Relaxed structures from a DFT study of CH3NH adsorbed on Al/Rh-terminated RhAl(110)

They can include metastable forms and reference structures, such as a clean host or a free molecule. Learned potentials proposed many of the starting structures, and made any amorphous part.

A slab (Al32CH4NRh32), relaxed in rev-vdW-DF2 with the first 32 atoms held:
70
Lattice="10.3569 0 0 -3.4523 9.7646 0 0 0 22.5" pbc="T T F"
Rh 0.863 1.221 6
Al 3.452 1.221 6
Rh 6.042 1.221 6
Al 8.631 1.221 6
Al 0 3.662 6
Rh 2.589 3.662 6
Al 5.178 3.662 6
Rh 7.768 3.662 6
Rh -0.863 6.103 6
Al 1.726 6.103 6
Rh 4.315 6.103 6
Al 6.905 6.103 6
Al -1.726 8.544 6
Rh 0.863 8.544 6
Al 3.452 8.544 6
Rh 6.042 8.544 6
Al 0 0 8.114
Rh 2.589 0 8.114
Al 5.178 0 8.114
Rh 7.768 0 8.114
Rh -0.863 2.441 8.114
Al 1.726 2.441 8.114
Rh 4.315 2.441 8.114
Al 6.905 2.441 8.114
Al -1.726 4.882 8.114
Rh 0.863 4.882 8.114
Al 3.452 4.882 8.114
Rh 6.042 4.882 8.114
Rh -2.589 7.324 8.114
Al 0 7.324 8.114
Rh 2.589 7.324 8.114
Al 5.179 7.324 8.114
Rh 0.872 1.221 10.18
Al 3.453 1.225 10.245
Rh 6.034 1.219 10.175
Al 8.633 1.223 10.229
Al 0.002 3.662 10.248
Rh 2.592 3.663 10.19
Rh 7.764 3.68 10.214
Rh -0.878 6.095 10.213
Al 1.722 6.104 10.241
Rh 4.326 6.085 10.197
Rh 0.859 8.545 10.184
Al 3.445 8.54 10.242
Al -1.719 8.558 10.234
Rh 6.032 8.552 10.178
Al 5.181 3.671 10.268
Al 6.903 6.102 10.257
Rh 7.76 0.003 12.244
Rh 9.489 2.425 12.229
Rh 2.573 7.326 12.247
Rh -2.603 7.398 12.215
Rh 2.596 0.018 12.256
Rh 4.316 2.436 12.259
Al 6.893 2.41 12.325
Rh 0.868 4.892 12.252
Rh 6.011 4.985 12.326
Al 0 0.029 12.436
Al 1.717 2.447 12.432
Al 3.455 4.89 12.448
Al -0.007 7.333 12.425
Al 5.135 7.364 12.397
Al 1.72 9.753 12.441
Al -1.673 4.85 12.579
N 7.43 4.839 14.041
H 7.345 3.924 14.496
H 7.547 6.868 14.628
C 7.339 5.882 15.082
H 6.335 5.92 15.532
H 8.085 5.709 15.877

A slab (Al32CH4NRh32), relaxed in rev-vdW-DF2 with the first 32 atoms held:
70
Lattice="10.3569 0 0 -3.4523 9.7646 0 0 0 22.5" pbc="T T F"
Rh 0.863 1.221 6
Al 3.452 1.221 6
Rh 6.042 1.221 6
Al 8.631 1.221 6
Al 0 3.662 6
Rh 2.589 3.662 6
Al 5.178 3.662 6
Rh 7.768 3.662 6
Rh -0.863 6.103 6
Al 1.726 6.103 6
Rh 4.315 6.103 6
Al 6.905 6.103 6
Al -1.726 8.544 6
Rh 0.863 8.544 6
Al 3.452 8.544 6
Rh 6.042 8.544 6
Al 0 0 8.114
Rh 2.589 0 8.114
Al 5.178 0 8.114
Rh 7.768 0 8.114
Rh -0.863 2.441 8.114
Al 1.726 2.441 8.114
Rh 4.315 2.441 8.114
Al 6.905 2.441 8.114
Al -1.726 4.882 8.114
Rh 0.863 4.882 8.114
Al 3.452 4.882 8.114
Rh 6.042 4.882 8.114
Rh -2.589 7.324 8.114
Al 0 7.324 8.114
Rh 2.589 7.324 8.114
Al 5.179 7.324 8.114
Rh 0.853 1.238 10.197
Al 3.458 1.22 10.243
Rh 6.055 1.231 10.211
Rh 7.772 3.644 10.213
Rh 2.587 3.661 10.189
Al 5.177 3.661 10.247
Rh -0.855 6.102 10.177
Al 1.727 6.1 10.245
Rh 4.307 6.104 10.179
Al 6.903 6.1 10.228
Al -1.718 8.548 10.242
Rh 0.867 8.543 10.185
Al 3.445 8.53 10.23
Rh 6.055 8.535 10.175
Al 8.632 1.221 10.258
Al -0.002 3.651 10.269
Rh 6.046 4.896 12.226
Rh -2.578 7.316 12.242
Rh 4.327 9.687 12.204
Rh -0.847 9.761 12.246
Rh 9.524 2.336 12.328
Rh 4.313 2.436 12.255
Al -1.716 4.897 12.335
Rh 0.864 4.889 12.257
Rh 2.585 7.31 12.257
Al 1.725 2.432 12.444
Al 3.463 4.881 12.432
Al 0.009 7.334 12.44
Al 5.179 7.3 12.442
Al -3.414 9.718 12.404
Al 1.739 9.759 12.431
Al 6.852 2.491 12.616
N 8.126 2.365 14.058
H 8.192 1.416 14.44
H 8.115 4.342 14.827
C 8.312 3.313 15.172
H -1.02 3.273 15.57
H 7.596 3.101 15.983

A slab (Al32CH4NRh32), relaxed in rev-vdW-DF2 with the first 32 atoms held:
70
Lattice="10.3569 0 0 -3.4523 9.7646 0 0 0 22.5" pbc="T T F"
Rh 0.863 1.221 6
Al 3.452 1.221 6
Rh 6.042 1.221 6
Al 8.631 1.221 6
Al 0 3.662 6
Rh 2.589 3.662 6
Al 5.178 3.662 6
Rh 7.768 3.662 6
Rh -0.863 6.103 6
Al 1.726 6.103 6
Rh 4.315 6.103 6
Al 6.905 6.103 6
Al -1.726 8.544 6
Rh 0.863 8.544 6
Al 3.452 8.544 6
Rh 6.042 8.544 6
Al 0 0 8.114
Rh 2.589 0 8.114
Al 5.178 0 8.114
Rh 7.768 0 8.114
Rh -0.863 2.441 8.114
Al 1.726 2.441 8.114
Rh 4.315 2.441 8.114
Al 6.905 2.441 8.114
Al -1.726 4.882 8.114
Rh 0.863 4.882 8.114
Al 3.452 4.882 8.114
Rh 6.042 4.882 8.114
Rh -2.589 7.324 8.114
Al 0 7.324 8.114
Rh 2.589 7.324 8.114
Al 5.179 7.324 8.114
Rh 0.863 1.222 10.183
Al 3.461 1.214 10.247
Rh 6.042 1.22 10.191
Al 8.623 1.229 10.247
Rh 2.615 3.644 10.16
Al -0.004 3.66 10.223
Al 5.188 3.656 10.247
Rh 7.772 3.669 10.195
Al 1.727 6.107 10.223
Rh 4.315 6.103 10.183
Al 6.905 6.101 10.231
Al -1.724 8.544 10.231
Rh 0.857 8.538 10.195
Al 3.442 8.549 10.247
Rh 6.019 8.56 10.164
Rh -0.865 6.105 10.282
Rh -0.863 2.475 12.242
Rh 0.994 4.79 12.183
Rh 6.067 4.89 12.243
Rh 2.557 7.313 12.242
Rh 7.623 7.426 12.206
Rh -0.861 9.738 12.243
Rh 7.752 0.011 12.257
Rh 4.33 2.431 12.258
Al 10.324 0.064 12.424
Al 1.758 2.394 12.433
Al 3.508 4.868 12.433
Al 5.108 7.333 12.424
Al 6.913 2.454 12.46
Al 1.717 9.752 12.46
Al -1.687 4.939 12.567
Al -0.04 7.268 12.566
N -0.846 6.091 14.021
H -0.095 5.559 14.489
H -2.517 7.277 14.596
C -1.706 6.7 15.077
H 8.185 5.927 15.707
H -1.13 7.394 15.709
